Relaxed crystal structures

Re4FeAlB2 (P-6m2), relaxed in r2SCAN:
{"group": "P-6m2", "cell": {"a": 2.92, "c": 13.649}, "sites": [["Fe", "1e", "2/3", "1/3", 0], ["Re", "2h", "1/3", "2/3", 0.152], ["B", "2g", 0, 0, 0.2483], ["Re", "2i", "2/3", "1/3", 0.3438], ["Al", "1d", "1/3", "2/3", 0.5]]}

FeIr4Al2B (Amm2), relaxed in r2SCAN:
{"group": "Amm2", "cell": {"a": 2.866, "b": 2.902, "c": 24.724}, "sites": [["Fe", "2a", 0, 0, 0], ["Ir", "2b", 0.5, 0.5, 0.0683], ["Ir", "2b", 0.5, 0.5, 0.9328], ["Al", "2a", 0, 0, 0.1304], ["Al", "2a", 0, 0, 0.8698], ["Ir", "2b", 0.5, 0.5, 0.2034], ["Ir", "2b", 0.5, 0.5, 0.8067], ["B", "2a", 0, 0, 0.2418]]}

Re4FeAlB2 (P-6m2), relaxed in r2SCAN:
{"group": "P-6m2", "cell": {"a": 2.85, "c": 14.073}, "sites": [["Fe", "1e", "2/3", "1/3", 0], ["Re", "2h", "1/3", "2/3", 0.1436], ["B", "2i", "2/3", "1/3", 0.2483], ["Re", "2h", "1/3", "2/3", 0.3492], ["Al", "1f", "2/3", "1/3", 0.5]]}

FeRu4AlB2 (P-6m2), relaxed in r2SCAN:
{"group": "P-6m2", "cell": {"a": 2.82, "c": 13.735}, "sites": [["Fe", "1e", "2/3", "1/3", 0], ["Ru", "2h", "1/3", "2/3", 0.1461], ["B", "2i", "2/3", "1/3", 0.2496], ["Ru", "2h", "1/3", "2/3", 0.3541], ["Al", "1f", "2/3", "1/3", 0.5]]}

FePd6AlB (P4/n), relaxed in r2SCAN:
{"group": "P4/n", "origin": 1, "cell": {"a": 5.579, "c": 8.088}, "sites": [["Fe", "2a", 0, 0, 0], ["Al", "2b", 0, 0, 0.5], ["B", "2c", 0, 0.5, 0.2423], ["Pd", "2c", 0, 0.5, 0.991], ["Pd", "2c", 0, 0.5, 0.5018], ["Pd", "8g", 0.2928, 0.7197, 0.2546]]}

FePd6AlB (P4), relaxed in r2SCAN:
{"group": "P4", "cell": {"a": 5.583, "c": 8.073}, "sites": [["Fe", "2c", 0, 0.5, 0], ["Pd", "1a", 0, 0, -0.0002], ["Pd", "1a", 0, 0, 0.5075], ["Pd", "1b", 0.5, 0.5, 0.0195], ["Pd", "1b", 0.5, 0.5, 0.5031], ["Pd", "4d", 0.1978, 0.3122, 0.263], ["Pd", "4d", 0.2361, 0.2506, 0.7532], ["Al", "2c", 0, 0.5, 0.5206], ["B", "1a", 0, 0, 0.2506], ["B", "1b", 0.5, 0.5, 0.7667]]}

FeOs4AlB2 (P-6m2), relaxed in r2SCAN:
{"group": "P-6m2", "cell": {"a": 2.823, "c": 13.953}, "sites": [["Fe", "1e", "2/3", "1/3", 0], ["Os", "2h", "1/3", "2/3", 0.1451], ["B", "2i", "2/3", "1/3", 0.249], ["Os", "2h", "1/3", "2/3", 0.3534], ["Al", "1f", "2/3", "1/3", 0.5]]}
